Relaxed point defects in Ti3GaC2 (P63/mmc)

Each is one defect in a periodic cell, named by the atoms that it adds and removes. Nearby atoms may have rearranged, and its site needn't be the most stable one. Unless it was free, the lattice is the bulk crystal's, which may come from another functional.

Cr in place of one Ti atom (C36CrGa18Ti53), relaxed in PBEsol:
108
Lattice="-9.1681 0 0 4.584 -7.9398 0 0 0 18.1407" pbc="T T T"
Ti -4.581 -7.938 0.009
Ti -1.538 -7.93 0.022
Ti 1.544 -7.93 0.022
Ti -6.109 -5.292 0.009
Ti -3.053 -5.292 0.009
Ti 0.003 -5.288 0.018
Ti -4.581 -2.66 0.022
Ti -1.522 -2.647 0.018
Ti 1.528 -2.647 0.018
C -3.088 -7.036 1.298
C 0.003 -7.049 1.301
C 3.093 -7.036 1.298
C -4.581 -4.449 1.298
C -1.528 -4.411 1.293
C 1.534 -4.411 1.292
C -6.115 -1.766 1.301
C -3.048 -1.766 1.301
C 0.003 -1.759 1.292
Cr -4.581 -6.174 2.221
Ti -1.537 -6.17 2.367
Ti 1.543 -6.17 2.367
Ti -6.107 -3.54 2.367
Ti -3.055 -3.54 2.367
Ti 0.003 -3.527 2.362
Ti -7.647 -0.872 2.367
Ti -4.581 -0.881 2.353
Ti -1.516 -0.872 2.367
Ga -4.582 -7.849 4.485
Ga -6.032 -5.337 4.485
Ga -3.131 -5.336 4.487
Ga 0.001 -5.293 4.53
Ga -7.637 -2.645 4.53
Ga -4.582 -2.631 4.539
Ga -1.527 -2.646 4.53
Ga -6.097 -0.006 4.539
Ga -3.065 -0.005 4.539
Ti -4.582 -6.174 6.737
Ti -1.53 -6.177 6.708
Ti 1.533 -6.177 6.708
Ti -6.106 -3.53 6.708
Ti -3.058 -3.529 6.708
Ti 0.002 -3.528 6.717
Ti -7.638 -0.877 6.708
Ti -4.582 -0.881 6.721
Ti -1.527 -0.877 6.708
C -3.052 -7.058 7.787
C 0.002 -7.054 7.779
C 3.055 -7.058 7.787
C -4.582 -4.407 7.787
C -1.528 -4.411 7.774
C 1.532 -4.411 7.774
C -6.112 -1.765 7.778
C -3.052 -1.765 7.779
C 0.002 -1.761 7.774
Ti -1.526 -7.939 9.063
Ti -6.112 -5.291 9.065
Ti -3.053 -5.291 9.065
Ti 0.002 -5.292 9.06
Ti -7.638 -2.646 9.06
Ti -4.582 -2.645 9.063
Ti -1.526 -2.646 9.06
Ti -9.166 -0.001 9.065
Ti -3.055 0.001 9.063
C -4.582 -6.174 10.347
C -1.526 -6.174 10.344
C 1.529 -6.174 10.344
C -6.111 -3.528 10.344
C -3.054 -3.528 10.344
C 0.002 -3.528 10.342
C -7.638 -0.882 10.344
C -4.582 -0.881 10.345
C -1.526 -0.882 10.344
Ti -3.053 -7.057 11.412
Ti 0.002 -7.056 11.411
Ti 3.057 -7.057 11.412
Ti -4.582 -4.409 11.412
Ti -1.525 -4.409 11.41
Ti 1.529 -4.409 11.41
Ti -6.11 -1.764 11.411
Ti -3.054 -1.763 11.411
Ti 0.002 -1.765 11.41
Ga -6.111 -5.291 13.608
Ga -3.053 -5.291 13.608
Ga 0.002 -5.292 13.609
Ga -7.637 -2.645 13.609
Ga -4.582 -2.64 13.611
Ga -1.526 -2.645 13.609
Ga -9.166 0 13.608
Ga -6.105 -0.001 13.611
Ga -3.058 -0.001 13.611
Ti -3.054 -7.056 15.804
Ti 0.003 -7.058 15.816
Ti 3.059 -7.056 15.804
Ti -4.581 -4.41 15.804
Ti -1.526 -4.41 15.806
Ti 1.532 -4.41 15.806
Ti -6.108 -1.762 15.816
Ti -3.055 -1.762 15.816
Ti 0.003 -1.761 15.806
C -4.581 -6.174 16.861
C -1.525 -6.174 16.874
C 1.531 -6.174 16.874
C -6.109 -3.527 16.874
C -3.053 -3.527 16.874
C 0.003 -3.527 16.872
C -7.637 -0.88 16.874
C -4.581 -0.881 16.889
C -1.525 -0.88 16.874
